Relaxed structures from a DFT study of Y on Al's site at the I1 stacking fault on (0001) in AlN (P63mc)

They can include metastable forms and reference structures, such as a clean host or a free molecule. Learned potentials proposed many of the starting structures, and made any amorphous part.

A guest at one site (Al131N132Y), relaxed in r2SCAN:
264
Lattice="9.3213 -5.3817 0 0 10.7633 0 -1.5536 0.8969 27.4203" pbc="T T T"
N 4.661 -2.691 1.886
N 7.768 -2.691 1.889
N 0.001 0 1.886
N 3.107 0 1.884
N 6.214 0 1.886
N 1.554 2.69 1.886
N 4.661 2.69 1.886
N 7.768 2.691 1.889
N 0 5.381 1.889
N 3.107 5.382 1.889
N 6.215 5.381 1.889
N 1.554 8.072 1.886
Al 7.769 -4.485 2.477
Al 3.107 -1.794 2.475
Al 6.214 -1.794 2.476
Al 1.554 0.897 2.476
Al 4.661 0.896 2.475
Al 7.768 0.896 2.477
Al 0.001 3.587 2.477
Al 3.107 3.587 2.476
Al 6.214 3.587 2.478
Al 1.554 6.279 2.478
Al 4.661 6.279 2.477
Al 0.001 8.97 2.476
N 7.769 -4.485 4.373
N 3.107 -1.794 4.372
N 6.215 -1.794 4.373
N 1.554 0.897 4.372
N 4.66 0.897 4.372
N 7.768 0.897 4.373
N 0.001 3.587 4.373
N 3.107 3.587 4.372
N 6.214 3.587 4.373
N 1.554 6.279 4.373
N 4.661 6.279 4.373
N 0.001 8.97 4.372
Al 4.66 -2.69 4.962
Al 7.769 -2.691 4.962
Al 0.001 0 4.963
Al 3.107 0 4.962
Al 6.214 0 4.962
Al 1.554 2.69 4.963
Al 4.66 2.69 4.962
Al 7.769 2.691 4.962
Al 0 5.381 4.962
Al 3.108 5.381 4.962
Al 6.215 5.382 4.962
Al 1.554 8.073 4.962
N 4.66 -2.69 6.857
N 7.769 -2.692 6.859
N 0.001 0 6.859
N 3.107 0 6.859
N 6.213 0 6.857
N 1.554 2.69 6.859
N 4.66 2.69 6.859
N 7.769 2.691 6.857
N 0.001 5.38 6.858
N 3.107 5.38 6.857
N 6.216 5.382 6.858
N 1.554 8.074 6.859
Al 7.769 -4.486 7.45
Al 3.108 -1.793 7.45
Al 6.215 -1.794 7.445
Al 4.66 0.896 7.45
Al 7.768 0.897 7.445
Al 0.002 3.587 7.45
Al 3.106 3.587 7.45
Al 6.214 3.587 7.445
Al 1.554 6.279 7.445
Al 4.661 6.278 7.445
Al 0 8.971 7.45
Al 1.554 0.897 7.45
N 7.77 -4.487 9.347
N 3.108 -1.792 9.347
N 6.217 -1.795 9.338
N 1.554 0.897 9.346
N 4.659 0.895 9.347
N 7.768 0.897 9.339
N 0.003 3.587 9.347
N 3.105 3.587 9.347
N 6.213 3.586 9.338
N 1.554 6.281 9.338
N 4.661 6.278 9.339
N 0 8.972 9.347
Al 4.664 -2.692 9.929
Al 7.768 -2.691 9.933
Al 0.004 0.002 9.942
Al 3.104 0.002 9.942
Al 6.217 -0.003 9.929
Al 1.554 2.687 9.942
Al 4.661 2.691 9.933
Al 7.765 2.69 9.929
Al 0.001 5.385 9.929
Al 3.106 5.385 9.929
Al 6.212 5.379 9.929
Al 1.554 8.072 9.933
N 4.668 -2.693 11.822
N 7.769 -2.691 11.828
N 0.005 0.003 11.845
N 3.102 0.003 11.845
N 6.22 -0.006 11.822
N 1.554 2.685 11.845
N 4.661 2.69 11.828
N 7.761 2.689 11.822
N 0.003 5.388 11.822
N 3.105 5.388 11.822
N 6.21 5.376 11.822
N 1.554 8.073 11.828
Al 6.217 -1.795 12.423
Al 4.671 0.893 12.412
Al 7.768 0.897 12.417
Al -0.002 3.598 12.411
Al 3.11 3.598 12.411
Al 6.213 3.586 12.423
Al 1.554 6.281 12.423
Al 4.661 6.278 12.417
Al 7.758 6.275 12.411
Al -0.008 8.962 12.411
Al 3.116 8.962 12.411
Al 1.554 0.897 12.459
N 6.214 -1.794 14.336
N 4.686 0.89 14.311
N 7.768 0.897 14.323
N -0.006 3.613 14.311
N 3.114 3.613 14.311
N 6.215 3.588 14.336
N 1.554 6.277 14.336
N 4.661 6.278 14.323
N 7.743 6.271 14.311
N -0.019 8.951 14.311
N 3.126 8.951 14.311
N 1.554 0.897 14.424
Al 4.659 -0.896 14.935
Al 7.759 -0.887 14.94
Al -0.064 1.831 14.905
Al 3.171 1.831 14.905
Al 6.228 1.797 14.94
Al 1.554 4.482 14.935
Al 4.67 4.495 14.94
Al 7.771 4.486 14.935
Al -0.004 7.162 14.94
Al 3.112 7.162 14.94
Al 6.201 7.178 14.94
Al 1.554 9.792 14.905
N 4.64 -0.885 16.845
N 7.726 -0.861 16.841
N 6.267 1.812 16.841
N -0.235 1.929 16.755
N 3.343 1.929 16.755
N 1.554 4.46 16.845
N 4.703 4.521 16.841
N 7.789 4.497 16.845
N -0.01 7.12 16.841
N 3.118 7.12 16.841
N 6.162 7.194 16.841
N 1.554 9.595 16.755
Al 6.199 -1.785 17.435
Y 1.554 0.897 17.379
Al 4.733 0.92 17.434
Al -0.056 3.638 17.434
Al 3.164 3.638 17.434
Al 6.231 3.597 17.436
Al 1.554 6.26 17.435
Al 7.696 6.302 17.434
Al -0.015 8.895 17.434
Al 3.123 8.895 17.434
Al 7.768 0.897 17.451
Al 4.661 6.278 17.451
N 7.766 -4.479 19.342
N 6.21 -1.791 19.341
N 4.663 0.902 19.342
N -0.005 3.586 19.342
N 3.113 3.586 19.342
N 6.22 3.59 19.341
N 1.554 6.273 19.341
N 0.004 8.965 19.342
N 3.103 8.965 19.342
N 7.768 0.897 19.351
N 4.661 6.278 19.351
N 1.554 0.897 19.579
Al 6.21 -3.584 19.943
Al 4.656 -0.894 19.937
Al 7.762 -0.896 19.943
Al 6.219 1.798 19.943
Al 1.554 4.479 19.937
Al 4.667 4.486 19.943
Al 7.773 4.487 19.937
Al 0.002 7.169 19.943
Al 3.106 7.169 19.943
Al -0.023 1.807 20.001
Al 3.131 1.807 20.001
Al 1.554 9.839 20.001
N 6.211 -3.586 21.841
N 4.658 -0.896 21.84
N 7.765 -0.895 21.841
N 6.218 1.795 21.841
N 1.554 4.481 21.84
N 4.664 4.486 21.841
N 7.771 4.486 21.84
N 0 7.172 21.841
N 3.108 7.172 21.841
N -0.023 1.807 21.884
N 3.131 1.807 21.884
N 1.554 9.839 21.884
Al 6.213 -1.793 22.434
Al 1.554 0.897 22.413
Al 4.672 0.895 22.45
Al 7.768 0.897 22.434
Al -0.004 3.598 22.45
Al 3.112 3.598 22.45
Al 6.216 3.588 22.434
Al 1.554 6.277 22.434
Al 4.661 6.278 22.434
Al 7.757 6.277 22.45
Al -0.006 8.96 22.45
Al 3.114 8.96 22.45
N 3.113 -1.798 24.342
N 6.215 -1.795 24.332
N 1.554 0.897 24.324
N 4.667 0.893 24.342
N 7.768 0.897 24.331
N 0 3.594 24.342
N 3.108 3.594 24.342
N 6.214 3.587 24.332
N 1.554 6.279 24.332
N 4.661 6.278 24.331
N 7.762 6.275 24.342
N -0.005 8.966 24.342
Al 6.212 -3.587 24.927
Al 1.554 -0.896 24.918
Al 4.664 -0.899 24.931
Al 7.766 -0.896 24.927
Al 0.002 1.793 24.917
Al 3.106 1.793 24.918
Al 6.217 1.794 24.927
Al 1.554 4.488 24.931
Al 4.663 4.486 24.927
Al 7.765 4.483 24.931
Al 0 7.173 24.927
Al 3.108 7.173 24.927
N 6.213 -3.587 26.823
N 1.554 -0.897 26.817
N 4.662 -0.898 26.824
N 7.767 -0.896 26.823
N 0 1.794 26.817
N 3.108 1.794 26.817
N 6.216 1.795 26.823
N 1.554 4.486 26.824
N 4.663 4.485 26.823
N 7.767 4.484 26.824
N 0.001 7.174 26.823
N 3.107 7.174 26.823
Al 3.107 -1.794 27.41
Al 6.215 -1.794 27.414
Al -1.553 0.898 27.41
Al 1.554 0.897 27.407
Al 4.661 0.897 27.41
Al 0 3.587 27.41
Al 3.108 3.587 27.41
Al 6.215 3.588 27.414
Al -1.553 6.278 27.414
Al 1.554 6.278 27.414
Al 4.661 6.278 27.414
Al 0.001 8.969 27.41

A guest at one site (Al131N132Y), relaxed in r2SCAN:
264
Lattice="9.3213 -5.3817 0 0 10.7633 0 -1.5536 0.8969 27.4203" pbc="T T T"
Al 3.13 -0.013 0.052
Al 1.554 2.717 0.052
Al 9.299 5.369 0.052
N 4.664 -2.692 1.892
N 7.771 -2.692 1.89
N 3.131 -0.013 1.935
N 6.217 -0.001 1.892
N 1.554 2.718 1.935
N 4.658 2.689 1.89
N 7.765 2.689 1.892
N 0 5.385 1.892
N 3.107 5.385 1.892
N 6.211 5.38 1.892
N 1.554 8.076 1.89
N -0.023 10.75 1.935
Al 6.216 -1.795 2.485
Al 1.554 0.897 2.464
Al 4.672 0.899 2.501
Al 7.768 0.897 2.485
Al -0.007 3.597 2.501
Al 3.114 3.597 2.501
Al 6.213 3.587 2.485
Al 1.554 6.281 2.485
Al 4.661 6.279 2.485
Al 7.757 6.28 2.501
Al -0.004 8.96 2.501
Al 3.111 8.96 2.501
N 7.762 -4.481 4.393
N 6.213 -1.793 4.382
N 1.554 0.897 4.375
N 4.667 0.901 4.393
N 7.768 0.897 4.382
N -0.006 3.591 4.393
N 3.113 3.591 4.393
N 6.215 3.589 4.382
N 1.554 6.278 4.382
N 4.661 6.279 4.382
N 0 8.963 4.393
N 3.107 8.963 4.393
Al 4.662 -2.692 4.978
Al 7.765 -2.689 4.981
Al 0.001 0.001 4.969
Al 3.106 0.001 4.969
Al 6.216 0 4.978
Al 1.554 2.69 4.969
Al 4.664 2.693 4.981
Al 7.766 2.69 4.978
Al 0 5.384 4.978
Al 3.108 5.384 4.978
Al 6.212 5.381 4.978
Al 1.554 8.069 4.981
N 4.662 -2.691 6.873
N 7.767 -2.69 6.875
N 0 0 6.868
N 3.107 0 6.868
N 6.216 -0.001 6.873
N 1.554 2.691 6.868
N 4.662 2.692 6.875
N 7.766 2.69 6.873
N 0 5.384 6.873
N 3.107 5.384 6.873
N 6.213 5.381 6.873
N 1.554 8.072 6.875
Al 7.768 -4.485 7.461
Al 3.107 -1.793 7.461
Al 6.214 -1.794 7.465
Al 1.553 0.897 7.458
Al 4.66 0.897 7.461
Al 7.768 0.897 7.465
Al 0.001 3.588 7.461
Al 3.106 3.588 7.461
Al 6.214 3.588 7.465
Al 1.554 6.279 7.465
Al 4.661 6.279 7.465
Al -0.001 8.971 7.461
N 7.768 -4.485 9.357
N 3.107 -1.793 9.357
N 6.214 -1.793 9.36
N 1.553 0.897 9.356
N 4.66 0.897 9.357
N 7.768 0.897 9.36
N 0 3.588 9.357
N 3.107 3.588 9.357
N 6.214 3.588 9.36
N 1.553 6.279 9.36
N 4.661 6.279 9.36
N 0 8.97 9.357
Al 4.66 -2.69 9.949
Al 7.768 -2.691 9.948
Al 0 0.001 9.947
Al 3.106 0.001 9.947
Al 6.214 0 9.949
Al 1.553 2.691 9.947
Al 4.66 2.691 9.947
Al 7.768 2.691 9.949
Al 0 5.381 9.949
Al 3.107 5.381 9.949
Al 6.215 5.382 9.949
Al 1.553 8.073 9.947
N 4.66 -2.69 11.845
N 7.768 -2.691 11.844
N 0 0.001 11.844
N 3.106 0.001 11.843
N 6.213 0 11.845
N 1.553 2.691 11.844
N 4.66 2.692 11.844
N 7.768 2.691 11.845
N 0 5.381 11.845
N 3.108 5.382 11.845
N 6.215 5.383 11.844
N 1.553 8.073 11.844
Al 7.768 -4.484 12.435
Al 3.106 -1.793 12.434
Al 6.215 -1.794 12.435
Al 1.553 0.898 12.435
Al 4.66 0.898 12.434
Al 7.768 0.896 12.434
Al 0 3.587 12.435
Al 3.107 3.588 12.435
Al 6.215 3.588 12.433
Al 1.554 6.278 12.433
Al 4.661 6.279 12.434
Al 0 8.97 12.435
N 7.769 -4.484 14.344
N 3.106 -1.793 14.342
N 6.215 -1.794 14.344
N 1.552 0.898 14.344
N 4.659 0.898 14.342
N 7.768 0.896 14.342
N 0 3.587 14.344
N 3.106 3.587 14.344
N 6.215 3.589 14.342
N 1.554 6.278 14.342
N 4.662 6.28 14.342
N 0 8.971 14.344
Al 6.216 -3.588 14.947
Al 1.554 -0.895 14.947
Al 4.661 -0.897 14.942
Al 7.769 -0.898 14.947
Al 0 1.794 14.95
Al 3.106 1.793 14.947
Al 6.214 1.794 14.942
Al 1.552 4.484 14.947
Al 4.661 4.485 14.942
Al 7.768 4.487 14.947
Al 0 7.176 14.942
Al 3.107 7.176 14.942
N 6.217 -3.59 16.845
N 1.554 -0.893 16.845
N 4.661 -0.897 16.834
N 7.771 -0.898 16.845
N 0 1.794 16.848
N 3.105 1.792 16.845
N 6.214 1.794 16.836
N 1.551 4.484 16.845
N 4.66 4.485 16.834
N 7.767 4.488 16.845
N 0 7.176 16.834
N 3.107 7.176 16.836
Al 7.771 -4.483 17.442
Al 3.11 -1.794 17.426
Al 6.213 -1.793 17.426
Al 1.551 0.899 17.442
Al 4.662 0.895 17.426
Al 7.769 0.9 17.426
Al 0 3.585 17.442
Al 3.109 3.589 17.426
Al 6.212 3.588 17.426
Al 1.553 6.281 17.426
Al 4.659 6.277 17.426
Al 0 8.968 17.426
N 7.772 -4.482 19.348
N 3.112 -1.795 19.319
N 6.21 -1.791 19.318
N 1.55 0.9 19.348
N 4.664 0.894 19.32
N 7.769 0.902 19.319
N 0 3.583 19.348
N 3.112 3.591 19.318
N 6.21 3.587 19.319
N 1.552 6.284 19.319
N 4.657 6.275 19.319
N 0 8.965 19.318
Al 4.66 -0.896 19.919
Al 7.757 -0.889 19.907
Al 3.119 1.8 19.907
Al 6.214 1.794 19.914
Al 1.564 4.493 19.907
Al 4.662 4.485 19.919
Al 7.767 4.472 19.907
Al 0 7.175 19.919
Al 3.107 7.176 19.914
Al 6.202 7.181 19.907
Al 1.555 9.854 19.907
Al 0 1.794 19.96
N 4.66 -0.896 21.819
N 7.746 -0.879 21.794
N 3.134 1.804 21.794
N 6.214 1.794 21.807
N 1.576 4.503 21.794
N 4.662 4.485 21.819
N 7.763 4.457 21.794
N 0 7.175 21.819
N 3.107 7.176 21.807
N 6.188 7.186 21.794
N 1.559 9.838 21.794
N 0 1.794 21.907
Al 6.215 -1.794 22.408
Al 1.618 0.86 22.371
Al 4.674 0.895 22.412
Al 7.763 0.909 22.412
Al 3.107 3.588 22.408
Al 6.206 3.578 22.412
Al 0 3.662 22.371
Al 7.704 6.242 22.371
Al 1.558 6.291 22.412
Al 4.648 6.277 22.412
Al 0 8.97 22.408
Al 3.116 8.959 22.412
N 1.789 0.761 24.223
N 0 3.859 24.224
N 7.533 6.143 24.224
N 6.235 -1.806 24.317
N 4.714 0.879 24.313
N 7.758 0.952 24.313
N 3.087 3.576 24.317
N 6.172 3.551 24.313
N 1.564 6.333 24.313
N 4.608 6.26 24.313
N 3.15 8.933 24.313
N 0 8.993 24.317
Y 0 1.793 24.848
Al 4.677 -0.906 24.908
Al 7.753 -0.824 24.905
Al 3.179 1.77 24.905
Al 6.215 1.794 24.923
Al 7.712 4.435 24.905
Al 4.645 4.476 24.908
Al 1.569 4.558 24.905
Al 0 7.194 24.908
Al 3.107 7.175 24.923
Al 6.143 7.152 24.905
Al 1.61 9.817 24.905
N 1.56 -0.895 26.814
N 4.666 -0.9 26.813
N 7.772 -0.893 26.813
N 3.109 1.788 26.814
N 6.214 1.794 26.823
N 1.549 4.489 26.813
N 4.656 4.482 26.813
N 7.762 4.486 26.814
N 0 7.181 26.813
N 3.107 7.176 26.823
N 6.213 7.17 26.814
N 0 1.794 27.05
Al 3.113 -1.795 27.414
Al 6.22 -1.797 27.408
Al 4.665 0.893 27.414
Al 3.102 3.585 27.408
Al 6.208 3.586 27.414
Al -1.552 6.285 27.414
Al 1.552 6.285 27.414
Al 4.657 6.274 27.414
Al 0 8.975 27.408

A guest at one site (Al131N132Y), relaxed in r2SCAN:
264
Lattice="9.3213 -5.3817 0 0 10.7633 0 -1.5536 0.8969 27.4203" pbc="T T T"
N 4.656 -2.688 1.884
N 7.762 -2.692 1.884
N 3.109 0.006 1.884
N 6.215 0 1.894
N 1.56 2.689 1.884
N 4.666 2.694 1.884
N 7.773 2.687 1.884
N 0.001 5.376 1.884
N 3.108 5.382 1.894
N 6.213 5.388 1.884
N 1.55 8.068 1.884
N 0.001 0 2.12
Al 7.745 -4.471 2.543
Al 3.103 -1.791 2.478
Al 6.209 -1.792 2.485
Al 1.577 0.91 2.543
Al 4.665 0.901 2.485
Al 7.77 0.891 2.485
Al 0.001 3.582 2.478
Al 3.114 3.589 2.485
Al 6.22 3.591 2.478
Al 1.552 6.273 2.485
Al 4.657 6.283 2.485
Al 0.001 8.943 2.543
N 7.745 -4.471 4.426
N 3.105 -1.792 4.381
N 6.212 -1.792 4.383
N 1.578 0.911 4.426
N 4.664 0.899 4.383
N 7.768 0.893 4.383
N 0.001 3.585 4.381
N 3.111 3.59 4.383
N 6.218 3.589 4.381
N 1.554 6.275 4.383
N 4.658 6.28 4.383
N 0.001 8.942 4.426
Al 4.66 -2.69 4.976
Al 7.764 -2.681 4.991
Al 0.001 0 4.955
Al 3.118 -0.001 4.992
Al 6.215 0 4.975
Al 1.558 2.701 4.992
Al 4.663 2.692 4.976
Al 7.762 2.682 4.991
Al 0.001 5.38 4.976
Al 3.108 5.382 4.975
Al 6.204 5.38 4.991
Al 1.561 8.064 4.991
N 4.662 -2.691 6.873
N 7.768 -2.684 6.884
N 0.001 0 6.866
N 3.113 -0.003 6.884
N 6.215 0 6.873
N 1.554 2.698 6.884
N 4.66 2.69 6.873
N 7.763 2.688 6.884
N 0.001 5.383 6.873
N 3.108 5.382 6.873
N 6.209 5.378 6.884
N 1.56 8.069 6.884
Al 7.77 -4.485 7.459
Al 3.111 -1.796 7.472
Al 6.213 -1.792 7.469
Al 1.553 0.896 7.46
Al 4.663 0.898 7.469
Al 7.768 0.895 7.469
Al 0.001 3.591 7.472
Al 3.109 3.589 7.469
Al 6.212 3.586 7.472
Al 1.555 6.276 7.469
Al 4.659 6.279 7.469
Al 0.001 8.971 7.46
N 7.768 -4.485 9.359
N 3.109 -1.794 9.366
N 6.213 -1.793 9.364
N 1.554 0.897 9.359
N 4.663 0.898 9.365
N 7.769 0.895 9.364
N 0.001 3.589 9.366
N 3.109 3.589 9.364
N 6.214 3.587 9.366
N 1.554 6.277 9.365
N 4.66 6.28 9.364
N 0.001 8.969 9.359
Al 0 0 9.949
Al 4.661 -2.691 9.956
Al 7.768 -2.692 9.951
Al 3.107 0.001 9.952
Al 6.215 0 9.956
Al 1.555 2.69 9.952
Al 4.661 2.691 9.956
Al 7.769 2.691 9.952
Al 0.001 5.382 9.956
Al 3.108 5.382 9.956
Al 6.215 5.383 9.951
Al 1.553 8.073 9.952
N 7.768 -2.691 11.848
N 0 0 11.847
N 3.107 0 11.849
N 1.554 2.691 11.849
N 7.769 2.691 11.849
N 6.215 5.382 11.848
N 1.554 8.073 11.849
N 4.661 -2.691 11.851
N 6.215 0 11.851
N 4.661 2.691 11.851
N 0.001 5.382 11.851
N 3.108 5.382 11.851
Al 7.769 -4.485 12.438
Al 3.107 -1.793 12.439
Al 6.215 -1.794 12.44
Al 1.554 0.897 12.438
Al 4.661 0.897 12.44
Al 7.768 0.897 12.44
Al 0 3.587 12.439
Al 3.107 3.588 12.44
Al 6.215 3.588 12.439
Al 1.554 6.279 12.44
Al 4.662 6.278 12.44
Al 0 8.97 12.438
N 7.768 -4.485 14.347
N 3.107 -1.794 14.348
N 6.215 -1.794 14.349
N 1.553 0.897 14.347
N 4.661 0.897 14.349
N 7.768 0.897 14.349
N 0 3.587 14.348
N 3.108 3.588 14.349
N 6.215 3.588 14.348
N 1.554 6.279 14.349
N 4.662 6.279 14.349
N 0 8.97 14.347
Al 4.662 -0.897 14.95
Al 3.107 1.793 14.95
Al 6.214 1.795 14.95
Al 1.553 4.485 14.95
Al 0.001 7.177 14.95
Al 3.108 7.175 14.95
Al 6.216 -3.588 14.951
Al 1.553 -0.896 14.95
Al 7.768 -0.898 14.951
Al 0 1.794 14.951
Al 4.662 4.485 14.951
Al 7.768 4.485 14.951
N 6.216 -3.588 16.847
N 1.553 -0.896 16.846
N 4.663 -0.898 16.845
N 7.768 -0.898 16.847
N -0.001 1.793 16.846
N 3.106 1.793 16.845
N 6.215 1.796 16.845
N 1.553 4.484 16.845
N 4.662 4.485 16.847
N 7.768 4.486 16.846
N 0.001 7.177 16.845
N 3.109 7.175 16.845
Al 7.768 -4.485 17.44
Al 3.108 -1.794 17.431
Al 6.215 -1.796 17.437
Al 1.552 0.898 17.437
Al 4.661 0.897 17.432
Al 7.768 0.897 17.431
Al 0.001 3.586 17.437
Al 3.108 3.588 17.431
Al 6.216 3.589 17.437
Al 1.554 6.279 17.432
Al 4.663 6.28 17.437
Al -0.001 8.971 17.437
N 7.768 -4.485 19.338
N 3.107 -1.794 19.324
N 6.214 -1.797 19.335
N 1.552 0.899 19.335
N 4.661 0.897 19.326
N 7.768 0.897 19.324
N 0.001 3.585 19.335
N 3.108 3.588 19.324
N 6.218 3.589 19.335
N 1.554 6.279 19.326
N 4.664 6.281 19.335
N -0.002 8.971 19.335
Al 6.218 -3.589 19.933
Al 1.556 -0.898 19.916
Al 4.659 -0.896 19.916
Al 7.768 -0.895 19.916
Al -0.002 1.792 19.933
Al 3.109 1.796 19.916
Al 6.216 1.791 19.916
Al 1.557 4.485 19.916
Al 4.659 4.484 19.916
Al 7.768 4.488 19.933
Al 0 7.173 19.916
Al 3.106 7.178 19.916
N 6.219 -3.59 21.838
N 1.558 -0.899 21.808
N 4.657 -0.895 21.81
N 7.768 -0.892 21.808
N -0.003 1.792 21.839
N 3.111 1.797 21.81
N 6.216 1.789 21.81
N 1.559 4.486 21.81
N 4.657 4.482 21.808
N 7.768 4.489 21.839
N -0.001 7.171 21.81
N 3.104 7.179 21.81
Al 3.109 -1.794 22.409
Al 6.214 -1.781 22.398
Al 1.566 0.892 22.398
Al 4.661 0.897 22.404
Al 7.768 0.898 22.409
Al 0.002 3.601 22.398
Al 3.107 3.587 22.409
Al 6.204 3.58 22.398
Al 1.554 6.279 22.404
Al 4.649 6.273 22.398
Al 0.011 8.962 22.398
Al 7.768 -4.485 22.451
N 3.109 -1.794 24.309
N 6.21 -1.766 24.285
N 1.581 0.887 24.285
N 4.661 0.897 24.297
N 7.768 0.898 24.309
N 0.005 3.616 24.285
N 3.107 3.587 24.309
N 6.193 3.57 24.285
N 1.554 6.279 24.297
N 4.634 6.269 24.285
N 0.022 8.951 24.285
N 7.768 -4.485 24.397
Al 6.151 -3.551 24.861
Al 1.553 -0.896 24.898
Al 4.653 -0.887 24.902
Al 7.768 -0.898 24.898
Al 0.064 1.831 24.862
Al 3.121 1.796 24.902
Al 6.21 1.782 24.902
Al 7.768 4.411 24.861
Al 1.563 4.495 24.902
Al 4.662 4.485 24.898
Al 0.005 7.163 24.902
Al 3.095 7.178 24.902
N 5.98 -3.452 26.714
N 0.236 1.93 26.714
N 7.768 4.214 26.714
N 1.534 -0.885 26.808
N 4.619 -0.86 26.803
N 7.768 -0.92 26.808
N 6.204 1.739 26.803
N 3.16 1.812 26.803
N 1.596 4.521 26.803
N 4.682 4.497 26.808
N 0.011 7.121 26.803
N 3.055 7.194 26.803
Y 7.768 -4.485 27.339
Al 3.092 -1.785 27.399
Al 6.158 -1.744 27.396
Al 1.625 0.921 27.396
Al 4.661 0.897 27.414
Al 6.2 3.514 27.396
Al 0.057 3.638 27.396
Al 3.123 3.597 27.399
Al -1.553 6.261 27.399
Al 1.554 6.279 27.414
Al 4.59 6.303 27.396
Al 0.015 8.896 27.396
